Relaxed structures: Cu(111) on HfO2(001) (baddeleyite structure)

The metal film is strained to fit the substrate, and the learned potential PET-MAD placed it. DFT then relaxed the substrate's upper half and the film's two nearest planes, with the rest of the film rigid.

The substrate's slab alone (24 Hf and 48 O atoms), relaxed in r2SCAN+rVV10:
72
Lattice="5.0923 5.1839 0 -10.1846 5.1839 0 0 0 29.025" pbc="T T F"
O 1.488 1.514 5.5
O -3.605 6.698 5.5
O 1.488 6.698 5.5
O -6.39 4.166 5.854
O -1.298 4.166 5.854
O 3.795 4.166 5.854
Hf -9.917 5.423 6.414
Hf -4.824 5.423 6.414
Hf 0.268 5.422 6.414
Hf -2.47 2.763 6.657
Hf 2.623 2.762 6.657
Hf -2.47 7.946 6.657
O -0.964 1.546 7.155
O -6.056 6.729 7.155
O -0.964 6.729 7.155
O -4.054 3.871 7.583
O 1.039 3.871 7.583
O -4.054 9.055 7.583
O -8.776 6.386 8.057
O -3.684 6.386 8.057
O 1.408 6.386 8.057
O -6.828 3.508 8.587
O -1.736 3.508 8.587
O 3.356 3.508 8.587
Hf -0.063 2.372 8.974
Hf -5.155 7.555 8.974
Hf -0.063 7.555 8.974
Hf -8.012 4.947 9.362
Hf -2.92 4.947 9.362
Hf 2.172 4.947 9.362
O -1.264 0.927 9.732
O -6.357 6.111 9.732
O -1.264 6.111 9.732
O -4.505 3.844 10.377
O 0.587 3.844 10.377
O -4.505 9.028 10.377
O 1.056 1.32 10.68
O -4.036 6.504 10.68
O 1.056 6.504 10.68
O -7.24 4.243 11.218
O -2.148 4.243 11.218
O 2.944 4.243 11.218
Hf -5.603 5.419 11.625
Hf -0.511 5.419 11.625
Hf 4.582 5.419 11.625
Hf -3.358 2.82 12.008
Hf 1.735 2.82 12.008
Hf -3.358 8.004 12.008
O -1.695 1.668 12.402
O -6.787 6.852 12.402
O -1.695 6.852 12.402
O -4.825 3.987 12.916
O 0.267 3.987 12.916
O -4.825 9.171 12.916
O 0.622 1.32 13.426
O -4.47 6.504 13.426
O 0.622 6.504 13.426
O -2.449 3.656 13.817
O 2.643 3.656 13.817
O -2.449 8.84 13.817
Hf -0.957 2.424 14.332
Hf -6.05 7.608 14.332
Hf -0.957 7.608 14.332
Hf -8.781 4.953 14.572
Hf -3.688 4.953 14.572
Hf 1.404 4.953 14.572
O -7.223 6.213 15.141
O -2.131 6.213 15.142
O 2.962 6.213 15.141
O -4.911 3.678 15.48
O 0.181 3.678 15.48
O -4.911 8.862 15.48

The strained film alone (60 Cu atoms), relaxed in r2SCAN+rVV10:
60
Lattice="5.0923 5.1839 0 -10.1846 5.1839 0 0 0 29.025" pbc="T T F"
Cu -0.126 1.916 17.687
Cu -2.503 2.607 17.687
Cu -4.879 3.298 17.687
Cu 1.571 3.644 17.687
Cu -7.255 3.989 17.687
Cu -0.805 4.335 17.687
Cu -3.182 5.026 17.687
Cu 3.269 5.372 17.687
Cu -5.558 5.717 17.687
Cu 0.892 6.063 17.687
Cu -7.934 6.408 17.687
Cu -1.484 6.754 17.687
Cu -3.861 7.445 17.687
Cu -6.237 8.136 17.687
Cu -4.54 9.864 17.687
Cu 0.862 0.889 19.76
Cu -1.514 1.58 19.76
Cu -3.89 2.272 19.76
Cu 2.56 2.617 19.76
Cu 0.183 3.308 19.76
Cu -2.193 4 19.76
Cu 4.257 4.345 19.76
Cu -4.569 4.691 19.76
Cu 1.881 5.036 19.76
Cu -6.946 5.382 19.76
Cu -0.495 5.728 19.76
Cu -2.872 6.419 19.76
Cu -5.248 7.11 19.76
Cu -1.175 8.147 19.76
Cu -3.551 8.838 19.76
Cu -0.523 0.553 21.838
Cu 1.175 2.281 21.838
Cu -1.201 2.973 21.838
Cu -3.578 3.664 21.838
Cu 2.872 4.009 21.838
Cu -5.954 4.355 21.838
Cu 0.496 4.7 21.838
Cu -8.331 5.046 21.838
Cu -1.88 5.392 21.838
Cu -4.257 6.083 21.838
Cu 2.193 6.428 21.838
Cu -6.633 6.774 21.838
Cu -0.183 7.12 21.838
Cu -2.559 7.811 21.838
Cu -4.936 8.502 21.838
Cu -0.183 1.936 23.894
Cu -2.559 2.627 23.894
Cu -4.936 3.318 23.894
Cu 1.514 3.664 23.894
Cu -7.312 4.009 23.894
Cu -0.862 4.355 23.894
Cu -3.238 5.046 23.894
Cu 3.212 5.392 23.894
Cu -5.615 5.737 23.894
Cu 0.835 6.083 23.894
Cu -7.991 6.428 23.894
Cu -1.541 6.774 23.894
Cu -3.917 7.465 23.894
Cu -6.294 8.156 23.894
Cu -4.596 9.884 23.894
